Relaxed structures: In0.0625Al0.4375Ga0.5N/AlN on AlN(0001)

Each layer is strained to the substrate's lattice, and an alloy is one quasirandom cell.

A superlattice of the two layers (Al36Ga10In2N48), relaxed in r2SCAN:
96
Lattice="6.204 0 0 -3.102 5.3728 0 0 0 30.4714" pbc="T T T"
N 1.679 0.831 0.62
N 4.536 0.828 0.616
N 0.008 3.725 0.62
N 3.103 3.583 0.694
In 0.004 1.793 1.348
Al 3.109 1.783 1.299
Al -1.539 4.484 1.283
Al 1.548 4.487 1.299
N 3.139 1.805 3.226
N -1.576 4.463 3.192
N 1.582 4.502 3.226
N -0.028 1.775 3.443
Al 3.107 3.585 3.846
Ga 1.578 0.879 3.933
Al 4.634 0.884 3.919
Ga -0.001 3.613 3.933
N 4.673 0.907 5.808
N 3.14 3.604 5.751
N 1.527 0.87 5.886
N -0.034 3.574 5.886
Al -0.007 1.787 6.457
Ga 3.107 1.807 6.464
Al -1.563 4.471 6.468
Ga 1.567 4.473 6.464
N -0.004 1.789 8.374
N 3.103 1.807 8.405
N -1.569 4.467 8.356
N 1.565 4.47 8.405
Ga 1.558 0.883 9.042
Ga -0.007 3.594 9.042
Ga 4.643 0.89 9.056
Ga 3.106 3.584 9.102
N 1.673 0.826 10.99
N 4.534 0.827 10.993
N 0.001 3.722 10.99
N 3.102 3.582 11.084
In 0.002 1.792 11.719
Al 3.105 1.781 11.662
Al -1.544 4.481 11.655
Al 1.544 4.485 11.662
N 3.137 1.805 13.588
N -1.582 4.459 13.564
N 1.581 4.501 13.588
N -0.034 1.771 13.819
Al 3.1 3.581 14.223
Ga 1.578 0.879 14.296
Al 4.625 0.88 14.289
Ga -0.001 3.614 14.296
N 3.099 3.58 16.144
N 1.558 0.885 16.243
N 4.632 0.883 16.183
N -0.006 3.593 16.243
Al -0.013 1.783 16.778
Al 3.102 1.796 16.795
Al -1.565 4.469 16.806
Al 1.555 4.475 16.795
N -0.006 1.787 18.674
N 3.102 1.795 18.684
N -1.561 4.472 18.69
N 1.555 4.475 18.684
Al 1.547 0.895 19.274
Al 4.652 0.895 19.28
Al -0.002 3.578 19.274
Al 3.099 3.58 19.293
N 1.55 0.895 21.164
N 4.651 0.895 21.168
N -0.001 3.581 21.164
N 3.1 3.581 21.177
Al -0.001 1.79 21.764
Al 3.1 1.788 21.767
Al -1.55 4.478 21.764
Al 1.548 4.477 21.767
N 0 1.791 23.653
N 3.102 1.789 23.655
N -1.549 4.479 23.654
N 1.549 4.478 23.655
Al 3.103 3.582 24.245
Al 1.55 0.896 24.255
Al 4.654 0.896 24.254
Al 0 3.581 24.255
N 1.55 0.897 26.145
N 4.657 0.898 26.144
N 0.001 3.58 26.145
N 3.104 3.583 26.129
Al 3.104 1.797 26.732
Al -1.554 4.476 26.735
Al 1.557 4.476 26.732
Al 0.002 1.792 26.755
N 3.105 1.803 28.617
N -1.557 4.474 28.621
N 1.563 4.474 28.617
N 0.003 1.793 28.657
Al 1.572 0.889 29.219
Al 4.639 0.887 29.218
Al 0.005 3.604 29.219
Al 3.104 3.583 29.244

A superlattice of the two layers (Al35Ga12InN48), relaxed in r2SCAN:
96
Lattice="6.204 0 0 -3.102 5.3728 0 0 0 30.4714" pbc="T T T"
N -0.031 1.773 0.649
N -1.581 4.46 0.647
N 3.135 1.808 0.677
N 1.582 4.497 0.677
Ga 1.548 0.895 1.314
Al 4.657 0.897 1.296
Ga -0.002 3.58 1.314
Al 3.105 3.583 1.287
N 4.694 0.919 3.193
N 3.142 3.605 3.177
N 1.519 0.879 3.275
N -0.03 3.562 3.275
Al -0.002 1.79 3.878
Ga 3.112 1.802 3.856
Al -1.556 4.474 3.861
Ga 1.566 4.48 3.856
N 0 1.791 5.789
N 3.108 1.806 5.803
N -1.561 4.472 5.754
N 1.567 4.475 5.803
Ga 1.565 0.885 6.449
Ga -0.002 3.599 6.449
Ga 4.645 0.891 6.466
Ga 3.11 3.586 6.499
N 1.678 0.828 8.397
N 4.537 0.829 8.405
N 0.005 3.726 8.397
N 3.104 3.583 8.49
In 0.008 1.796 9.124
Al 3.108 1.783 9.075
Al -1.54 4.484 9.063
Al 1.547 4.486 9.075
N 3.136 1.804 11.006
N -1.578 4.462 10.974
N 1.579 4.5 11.006
N -0.03 1.774 11.225
Al 3.104 3.583 11.634
Ga 1.576 0.878 11.716
Al 4.631 0.883 11.7
Ga -0.002 3.612 11.716
N 3.137 3.602 13.547
N 4.668 0.904 13.59
N 1.526 0.868 13.671
N -0.037 3.574 13.671
Al -0.011 1.785 14.237
Ga 3.105 1.8 14.261
Al -1.562 4.471 14.264
Ga 1.56 4.475 14.261
N -0.008 1.786 16.147
N 3.101 1.794 16.216
N -1.562 4.471 16.162
N 1.553 4.475 16.216
Al 1.539 0.891 16.769
Al 4.656 0.897 16.786
Al -0.01 3.574 16.769
Al 3.103 3.583 16.798
N 1.545 0.893 18.666
N 4.653 0.895 18.676
N -0.006 3.578 18.666
N 3.101 3.581 18.683
Al -0.002 1.79 19.275
Al 3.098 1.788 19.271
Al -1.552 4.477 19.275
Al 1.546 4.475 19.271
N -0.001 1.79 21.166
N 3.099 1.789 21.164
N -1.552 4.477 21.165
N 1.547 4.476 21.164
Al 1.549 0.894 21.767
Al 4.65 0.894 21.764
Al -0.002 3.581 21.767
Al 3.1 3.581 21.762
N 1.549 0.894 23.658
N 4.652 0.895 23.656
N -0.002 3.581 23.658
N 3.101 3.581 23.655
Al -0.002 1.79 24.259
Al 3.101 1.79 24.256
Al -1.553 4.476 24.259
Al 1.55 4.477 24.256
N 3.101 1.791 26.148
N 1.55 4.477 26.148
N -0.001 1.791 26.152
N -1.552 4.477 26.152
Al 4.651 0.894 26.75
Al 1.552 0.896 26.752
Al 0.001 3.582 26.752
Al 3.1 3.581 26.751
N 1.554 0.897 28.645
N 4.651 0.894 28.641
N 0.003 3.583 28.645
N 3.1 3.58 28.642
Al -0.001 1.79 29.236
Al 3.104 1.791 29.25
Al -1.552 4.477 29.235
Al 1.552 4.479 29.25
